Relaxed surfaces of Fe11Co5 (P4/mmm)

Miller indices refer to the conventional cell with roughly a = 5.7 Å, c = 5.7 Å. A slab's termination, or an adsorbate's site, needn't be the most stable one. Unless it was free, the lattice is the bulk crystal's, which may come from another functional.

A (110) slab (15 Co and 33 Fe atoms, net moment 118.4 μB), relaxed in r2SCAN with the first 16 atoms held:
48
Lattice="5.6619 0 0 0 8.0413 0 0 0 24.2018" pbc="T T F"
Fe 1.42 0 11.111
Fe 4.242 0 11.111
Co 0 2.01 11.101
Co 2.831 2.01 11.101
Fe 1.42 4.021 11.091
Fe 4.242 4.021 11.091
Co 0 6.031 11.101
Co 2.831 6.031 11.101
Fe 0 0 13.111
Co 2.831 0 13.111
Fe 1.42 2 13.111
Fe 4.242 2 13.111
Fe 0 4.021 13.111
Fe 2.831 4.021 13.111
Fe 1.42 6.041 13.111
Fe 4.242 6.041 13.111
Fe 1.411 0 7.069
Fe 4.251 0 7.069
Co 2.831 2.009 7.143
Fe 1.418 4.021 7.09
Fe 4.244 4.021 7.09
Co 2.831 6.032 7.143
Co 0 2.011 7.155
Co 0 6.03 7.155
Fe 0 0 9.08
Fe 2.831 0 9.081
Fe 1.423 2.02 9.081
Fe 4.239 2.02 9.081
Fe 0 4.021 9.08
Co 2.831 4.021 9.086
Fe 1.423 6.021 9.081
Fe 4.239 6.021 9.081
Fe 1.416 0 15.131
Fe 4.246 0 15.131
Co 0 2.009 15.13
Co 2.831 2.003 15.115
Fe 1.411 4.021 15.136
Fe 4.251 4.021 15.136
Co 0 6.032 15.13
Co 2.831 6.039 15.115
Co 2.831 4.021 17.047
Fe 1.432 2.028 17.09
Fe 4.23 2.028 17.09
Fe 1.432 6.013 17.09
Fe 4.23 6.013 17.09
Fe 0 0 17.2
Fe 2.831 0 17.154
Fe 0 4.021 17.212

A (101) slab (15 Co and 33 Fe atoms, net moment 118.3 μB), relaxed in r2SCAN with the first 16 atoms held:
48
Lattice="5.686 0 0 0 8.0243 0 0 0 24.1804" pbc="T T F"
Fe 1.429 1.98 11.082
Fe 4.257 1.98 11.082
Co 0 3.978 11.084
Co 2.843 3.978 11.084
Fe 1.429 5.976 11.086
Fe 4.257 5.976 11.086
Fe 0 7.99 11.084
Co 2.843 7.99 11.084
Fe 0 1.963 13.09
Co 2.843 1.963 13.09
Fe 1.429 3.972 13.082
Fe 4.257 3.972 13.082
Co 0 5.976 13.09
Fe 2.843 5.976 13.09
Fe 1.429 7.979 13.098
Fe 4.257 7.979 13.098
Fe 0 4.003 6.994
Fe 1.432 1.973 7.087
Fe 4.254 1.973 7.087
Fe 1.454 6.01 7.082
Fe 4.232 6.01 7.082
Co 0 7.995 7.131
Co 2.843 8.007 7.146
Co 2.843 3.985 7.162
Co 0 1.989 9.066
Fe 2.843 1.978 9.078
Fe 1.42 3.982 9.075
Fe 4.266 3.982 9.075
Fe 0 5.983 9.063
Co 2.843 5.99 9.081
Fe 1.422 7.998 9.064
Fe 4.264 7.998 9.064
Fe 1.433 1.949 15.108
Fe 4.253 1.949 15.108
Fe 0 3.969 15.103
Co 2.843 3.953 15.1
Fe 1.426 5.976 15.103
Fe 4.26 5.976 15.103
Co 0 7.966 15.099
Co 2.843 7.983 15.102
Co 0 1.952 17.023
Co 2.843 5.969 17.031
Fe 1.434 3.952 17.078
Fe 4.252 3.952 17.078
Fe 1.414 7.966 17.07
Fe 4.272 7.966 17.07
Fe 2.843 1.942 17.179
Fe 0 5.952 17.152

A (100) slab (10 Co and 22 Fe atoms, net moment 81.6 μB), relaxed in r2SCAN with the first 16 atoms held:
32
Lattice="5.686 0 0 0 5.6619 0 0 0 24.0834" pbc="T T F"
Fe 1.429 1.42 9.899
Fe 4.257 1.42 9.899
Fe 1.429 4.242 9.899
Fe 4.257 4.242 9.899
Fe 0 0 11.327
Co 2.843 0 11.327
Fe 0 2.831 11.327
Co 2.843 2.831 11.327
Fe 1.429 1.42 12.756
Fe 4.257 1.42 12.756
Fe 1.429 4.242 12.756
Fe 4.257 4.242 12.756
Co 0 0 14.17
Fe 2.843 0 14.17
Co 0 2.831 14.17
Co 2.843 2.831 14.17
Fe 1.42 1.411 7.102
Fe 4.266 1.411 7.102
Fe 1.42 4.251 7.102
Fe 4.266 4.251 7.102
Co 0 0 8.437
Fe 2.843 0 8.427
Co 0 2.831 8.445
Co 2.843 2.831 8.434
Fe 1.434 1.421 15.616
Fe 4.252 1.421 15.616
Fe 1.434 4.241 15.616
Fe 4.252 4.241 15.616
Co 2.843 0 16.917
Co 2.843 2.831 16.924
Fe 0 0 17.026
Fe 0 2.831 17.031

A (001) slab (10 Co and 22 Fe atoms, net moment 80.9 μB), relaxed in r2SCAN with the first 16 atoms held:
32
Lattice="5.686 0 0 0 5.686 0 0 0 24.0525" pbc="T T F"
Fe 0 0 9.901
Co 2.843 0 9.901
Co 0 2.843 9.901
Fe 2.843 2.843 9.901
Fe 1.429 1.429 11.321
Fe 4.257 1.429 11.321
Fe 1.429 4.257 11.321
Fe 4.257 4.257 11.321
Fe 0 0 12.732
Co 2.843 0 12.732
Co 0 2.843 12.732
Co 2.843 2.843 12.732
Fe 1.429 1.429 14.143
Fe 4.257 1.429 14.143
Fe 1.429 4.257 14.143
Fe 4.257 4.257 14.143
Fe 0 0 6.963
Co 2.843 2.843 7.145
Co 2.843 0 7.16
Co 0 2.843 7.16
Fe 1.429 1.429 8.434
Fe 4.257 1.429 8.434
Fe 1.429 4.257 8.434
Fe 4.257 4.257 8.434
Fe 0 0 15.602
Co 2.843 0 15.614
Co 0 2.843 15.614
Fe 2.843 2.843 15.608
Fe 1.42 1.42 16.945
Fe 4.266 1.42 16.945
Fe 1.42 4.266 16.945
Fe 4.266 4.266 16.945

A (210) slab (25 Co and 55 Fe atoms, net moment 200.4 μB), relaxed in r2SCAN with the first 28 atoms held:
80
Lattice="5.6619 0 0 0 12.7144 0 0 0 26.8415" pbc="T T F"
Co 0 0 11.51
Co 2.831 0 11.51
Fe 0 6.357 11.51
Co 2.831 6.357 11.51
Fe 1.42 8.255 12.143
Fe 4.242 8.255 12.143
Fe 1.42 1.904 12.156
Fe 4.242 1.904 12.156
Co 0 3.814 12.782
Co 2.831 3.814 12.782
Fe 0 10.172 12.782
Fe 2.831 10.172 12.782
Fe 1.42 5.725 13.408
Fe 4.242 5.725 13.408
Fe 1.42 12.088 13.421
Fe 4.242 12.088 13.421
Fe 0 1.271 14.053
Co 2.831 1.271 14.053
Co 0 7.629 14.053
Co 2.831 7.629 14.053
Fe 1.42 3.169 14.686
Fe 4.242 3.169 14.686
Fe 1.42 9.533 14.699
Fe 4.242 9.533 14.699
Fe 0 5.086 15.325
Fe 2.831 5.086 15.325
Co 0 11.443 15.325
Co 2.831 11.443 15.325
Fe 1.418 12.113 7.16
Fe 4.244 12.113 7.16
Fe 0 7.492 7.732
Fe 2.831 7.491 7.732
Co 0 1.238 7.766
Co 2.831 1.242 7.774
Fe 1.413 3.188 8.329
Fe 4.248 3.188 8.329
Fe 1.424 9.492 8.306
Fe 4.238 9.492 8.306
Fe 0 11.418 8.944
Co 0 5.105 8.951
Co 2.831 5.095 8.96
Co 2.831 11.406 8.955
Fe 1.418 0.626 9.614
Fe 4.244 0.626 9.614
Fe 1.419 6.98 9.615
Fe 4.243 6.98 9.615
Fe 0 2.556 10.225
Fe 2.831 2.552 10.23
Co 0 8.896 10.224
Co 2.831 8.895 10.225
Fe 1.42 4.468 10.85
Fe 4.241 4.468 10.85
Fe 1.419 10.805 10.873
Fe 4.243 10.805 10.873
Fe 1.418 7.005 15.945
Fe 4.244 7.005 15.945
Fe 1.418 0.623 15.988
Fe 4.244 0.623 15.988
Co 0 2.532 16.62
Co 2.831 2.528 16.604
Fe 0 8.894 16.613
Co 2.831 8.89 16.592
Fe 1.414 4.46 17.223
Fe 4.248 4.46 17.223
Fe 1.423 10.804 17.212
Fe 4.239 10.804 17.212
Co 0 6.392 17.876
Co 2.831 6.408 17.862
Fe 0 12.69 18.004
Fe 2.831 12.687 17.99
Fe 1.435 1.963 18.5
Fe 4.227 1.963 18.5
Fe 1.421 8.32 18.526
Fe 4.241 8.32 18.526
Co 2.831 10.2 19.013
Co 0 10.322 19.002
Co 2.831 3.894 19.055
Fe 0 3.847 19.195
Fe 1.426 5.753 19.663
Fe 4.236 5.753 19.663

A (102) slab (25 Co and 55 Fe atoms, net moment 200 μB), relaxed in r2SCAN with the first 28 atoms held:
80
Lattice="5.686 0 0 0 12.7036 0 0 0 26.8038" pbc="T T F"
Co 0 6.33 11.498
Co 2.843 6.33 11.498
Co 0 12.682 11.498
Fe 2.843 12.682 11.498
Fe 1.429 1.877 12.138
Fe 4.257 1.877 12.138
Fe 1.429 8.225 12.131
Fe 4.257 8.225 12.131
Fe 0 3.785 12.765
Co 2.843 3.785 12.765
Fe 0 10.137 12.765
Co 2.843 10.137 12.765
Fe 1.429 5.693 13.392
Fe 4.257 5.693 13.392
Fe 1.429 12.049 13.399
Fe 4.257 12.049 13.399
Co 0 1.24 14.032
Co 2.843 1.24 14.032
Co 0 7.592 14.032
Fe 2.843 7.592 14.032
Fe 1.429 3.135 14.665
Fe 4.257 3.135 14.665
Fe 1.429 9.491 14.673
Fe 4.257 9.491 14.673
Fe 0 5.047 15.299
Co 2.843 5.047 15.299
Fe 0 11.399 15.299
Co 2.843 11.399 15.299
Fe 1.436 12.048 7.174
Fe 4.25 12.048 7.174
Fe 0 1.243 7.658
Fe 0 7.391 7.734
Co 2.843 1.2 7.771
Co 2.843 7.627 7.815
Fe 1.43 3.149 8.33
Fe 4.256 3.149 8.33
Fe 1.404 9.464 8.304
Fe 4.282 9.464 8.304
Fe 2.843 5.126 8.819
Co 0 5.054 8.976
Co 0 11.396 8.953
Co 2.843 11.373 8.964
Fe 1.427 0.604 9.611
Fe 4.259 0.604 9.611
Fe 1.428 6.957 9.606
Fe 4.258 6.957 9.606
Fe 0 2.522 10.209
Co 2.843 2.541 10.215
Fe 0 8.872 10.21
Co 2.843 8.884 10.231
Fe 1.434 4.444 10.838
Fe 4.252 4.444 10.838
Fe 1.426 10.774 10.872
Fe 4.26 10.774 10.872
Fe 1.427 6.963 15.928
Fe 4.259 6.963 15.928
Fe 1.42 0.593 15.951
Fe 4.266 0.593 15.951
Co 0 2.479 16.586
Fe 2.843 2.496 16.576
Co 0 8.848 16.571
Co 2.843 8.862 16.583
Fe 1.423 4.411 17.194
Fe 4.263 4.411 17.194
Fe 1.431 10.768 17.197
Fe 4.255 10.768 17.197
Co 2.843 6.353 17.849
Co 2.843 12.674 17.823
Fe 0 6.347 17.851
Fe 0 12.605 17.982
Fe 1.435 1.891 18.47
Fe 4.251 1.891 18.47
Fe 1.451 8.278 18.49
Fe 4.235 8.278 18.49
Co 0 3.821 19.041
Co 2.843 3.821 19.031
Co 0 10.118 18.984
Fe 2.843 10.353 19.088
Fe 1.423 5.658 19.641
Fe 4.263 5.658 19.641

A (201) slab (25 Co and 55 Fe atoms, net moment 200.3 μB), relaxed in r2SCAN with the first 28 atoms held:
80
Lattice="5.686 0 0 0 12.6713 0 0 0 26.8307" pbc="T T F"
Co 0 6.314 11.508
Co 2.843 6.314 11.508
Fe 0 12.65 11.508
Co 2.843 12.65 11.508
Fe 1.429 4.418 12.139
Fe 4.257 4.418 12.139
Fe 1.429 10.747 12.151
Fe 4.257 10.747 12.151
Fe 0 2.508 12.778
Co 2.843 2.508 12.778
Co 0 8.844 12.778
Fe 2.843 8.844 12.778
Fe 1.429 0.599 13.418
Fe 4.257 0.599 13.418
Fe 1.429 6.941 13.405
Fe 4.257 6.941 13.405
Fe 0 5.038 14.049
Co 2.843 5.038 14.049
Co 0 11.374 14.049
Co 2.843 11.374 14.049
Fe 1.429 3.136 14.692
Fe 4.257 3.136 14.692
Fe 1.429 9.478 14.679
Fe 4.257 9.478 14.679
Co 0 1.233 15.319
Fe 2.843 1.233 15.319
Fe 0 7.568 15.319
Co 2.843 7.568 15.319
Fe 1.404 0.637 7.173
Fe 4.282 0.637 7.173
Fe 2.843 11.421 7.645
Fe 0 5.192 7.708
Co 2.843 5.071 7.827
Co 0 11.449 7.782
Fe 1.41 3.191 8.32
Fe 4.276 3.191 8.32
Fe 1.429 9.513 8.337
Fe 4.257 9.513 8.337
Fe 0 7.567 8.874
Co 0 1.283 8.976
Co 2.843 1.279 8.961
Co 2.843 7.602 8.968
Fe 1.422 5.698 9.604
Fe 4.264 5.698 9.604
Fe 1.432 12.033 9.615
Fe 4.254 12.033 9.615
Co 0 3.787 10.227
Fe 2.843 3.77 10.237
Fe 0 10.102 10.22
Co 2.843 10.124 10.221
Fe 1.427 1.885 10.881
Fe 4.259 1.885 10.881
Fe 1.43 8.201 10.852
Fe 4.256 8.201 10.852
Fe 1.428 5.655 15.951
Fe 4.258 5.655 15.951
Fe 1.427 12.013 15.968
Fe 4.259 12.013 15.968
Co 0 3.757 16.603
Co 2.843 3.771 16.592
Fe 0 10.124 16.611
Co 2.843 10.106 16.593
Fe 1.424 1.851 17.228
Fe 4.262 1.851 17.228
Fe 1.428 8.195 17.214
Fe 4.258 8.195 17.214
Co 0 6.262 17.869
Fe 2.843 6.261 17.876
Co 2.843 12.615 17.853
Fe 0 12.647 17.975
Fe 1.407 4.347 18.509
Fe 4.28 4.347 18.509
Fe 1.449 10.696 18.496
Fe 4.237 10.696 18.496
Co 2.843 2.476 19.01
Fe 0 2.364 19.124
Co 0 8.782 19.051
Co 2.843 8.766 19.064
Fe 1.413 6.945 19.67
Fe 4.273 6.945 19.67

A (211) slab (25 Co and 55 Fe atoms, net moment 200.1 μB), relaxed in r2SCAN with the first 32 atoms held:
80
Lattice="8.0243 0 0 0.0341 9.8346 0 0 0 24.5961" pbc="T T F"
Fe 2.048 2.435 10.567
Fe 6.044 2.432 10.565
Co 2.049 4.896 10.56
Fe 6.061 4.896 10.56
Fe 2.049 7.357 10.553
Fe 6.077 7.361 10.555
Co 2.066 9.814 10.56
Fe 6.078 9.814 10.56
Co 0.034 1.616 11.72
Co 4.046 1.616 11.72
Fe 0.045 4.077 11.73
Fe 4.053 4.064 11.721
Co 0.051 6.533 11.72
Fe 4.063 6.533 11.72
Fe 0.057 8.989 11.709
Fe 4.074 9.002 11.719
Fe 2.048 0.8 12.875
Fe 6.044 0.796 12.873
Fe 2.049 3.253 12.88
Co 6.061 3.253 12.88
Fe 2.049 5.705 12.884
Fe 6.077 5.709 12.887
Fe 2.066 8.17 12.88
Co 6.078 8.17 12.88
Fe 0.045 2.441 14.038
Fe 4.053 2.428 14.029
Co 0.051 4.889 14.039
Co 4.063 4.889 14.039
Fe 0.057 7.337 14.041
Fe 4.074 7.35 14.05
Fe 0.068 9.807 14.039
Co 4.08 9.807 14.039
Fe 3.992 0.111 7.1
Fe 8.003 2.541 7.146
Fe 4.101 2.6 7.133
Co 0.028 0.056 7.208
Co 0.045 4.986 7.236
Co 4.045 4.989 7.24
Fe 4.104 7.453 7.172
Fe 8.031 7.457 7.152
Fe 2.055 1.587 8.157
Co 6.03 1.617 8.229
Fe 2.05 4.043 8.186
Fe 6.053 4.088 8.206
Fe 2.054 6.514 8.163
Co 6.063 6.545 8.232
Fe 2.047 8.95 8.213
Fe 6.074 9.001 8.211
Fe 0.034 0.789 9.401
Fe 4.031 0.799 9.406
Fe 0.039 3.251 9.39
Co 4.045 3.257 9.401
Fe 0.055 5.728 9.407
Fe 4.045 5.72 9.407
Co 0.051 8.173 9.402
Co 4.063 8.18 9.4
Co 2.051 1.606 15.194
Fe 6.052 1.616 15.209
Fe 2.058 4.072 15.19
Fe 6.066 4.069 15.185
Co 2.063 6.52 15.19
Fe 6.083 6.527 15.206
Fe 2.08 8.988 15.201
Fe 6.075 8.984 15.202
Fe 0.028 0.784 16.399
Fe 4.054 0.795 16.403
Co 0.059 3.254 16.363
Fe 4.048 3.272 16.447
Fe 0.061 5.709 16.396
Fe 4.076 5.749 16.393
Co 0.071 8.166 16.376
Co 4.07 8.178 16.375
Fe 1.993 2.288 17.418
Co 6.069 4.81 17.366
Fe 2.063 7.224 17.401
Fe 6.084 7.26 17.433
Co 6.085 9.729 17.393
Fe 6.117 2.344 17.457
Fe 2.09 4.768 17.495
Fe 2.08 9.693 17.495

A (112) slab (25 Co and 55 Fe atoms, net moment 200.2 μB), relaxed in r2SCAN with the first 32 atoms held:
80
Lattice="8.0413 0 0 0 9.8346 0 0 0 24.5689" pbc="T T F"
Co 0 1.602 10.545
Fe 4.021 1.602 10.545
Fe 0 4.05 10.548
Fe 4.021 4.067 10.536
Fe 0 6.519 10.545
Fe 4.021 6.519 10.545
Fe 0 8.989 10.543
Fe 4.021 8.972 10.555
Fe 2 2.415 11.699
Fe 6.041 2.415 11.699
Co 2.01 4.876 11.703
Co 6.031 4.876 11.703
Fe 2.02 7.337 11.706
Fe 6.021 7.337 11.706
Co 2.01 9.793 11.703
Co 6.031 9.793 11.703
Fe 0 0.779 12.851
Fe 4.021 0.763 12.863
Fe 0 3.232 12.86
Fe 4.021 3.232 12.86
Fe 0 5.685 12.869
Fe 4.021 5.701 12.858
Fe 0 8.149 12.86
Co 4.021 8.149 12.86
Co 2.01 1.588 14.018
Co 6.031 1.588 14.018
Fe 2 4.049 14.021
Fe 6.041 4.049 14.021
Co 2.01 6.505 14.018
Co 6.031 6.505 14.018
Fe 2.02 8.962 14.014
Fe 6.021 8.962 14.014
Fe 2.047 3.95 7.136
Fe 5.994 3.95 7.136
Fe 2.013 8.883 7.126
Fe 6.029 8.883 7.126
Co 2.008 1.532 7.232
Co 6.033 1.532 7.232
Co 2.006 6.449 7.184
Co 6.035 6.449 7.184
Fe 0 2.462 8.191
Fe 4.021 2.459 8.191
Fe 0 4.905 8.159
Co 4.021 4.891 8.21
Fe 4.021 7.335 8.201
Fe 0 7.371 8.191
Fe 0 9.823 8.166
Fe 4.021 9.814 8.175
Fe 2.002 0.779 9.397
Fe 6.039 0.779 9.397
Co 2.008 3.245 9.389
Co 6.033 3.245 9.389
Fe 2.01 5.698 9.375
Fe 6.032 5.698 9.375
Co 2.012 8.163 9.385
Co 6.03 8.163 9.385
Fe 0 2.413 15.172
Fe 4.021 2.408 15.168
Co 0 4.872 15.167
Fe 4.021 4.87 15.177
Fe 0 7.318 15.175
Fe 4.021 7.328 15.166
Fe 0 9.782 15.172
Fe 4.021 9.784 15.187
Fe 2.016 0.756 16.378
Fe 6.026 0.756 16.378
Co 2.003 3.217 16.353
Co 6.039 3.217 16.353
Fe 2.008 5.67 16.365
Fe 6.033 5.67 16.365
Co 2.021 8.122 16.362
Co 6.021 8.122 16.362
Co 4.021 1.653 17.337
Fe 4.021 4.109 17.385
Fe 0 4.151 17.374
Fe 0 9.06 17.377
Fe 4.021 9.071 17.426
Fe 0 1.672 17.462
Fe 0 6.586 17.459
Fe 4.021 6.6 17.481
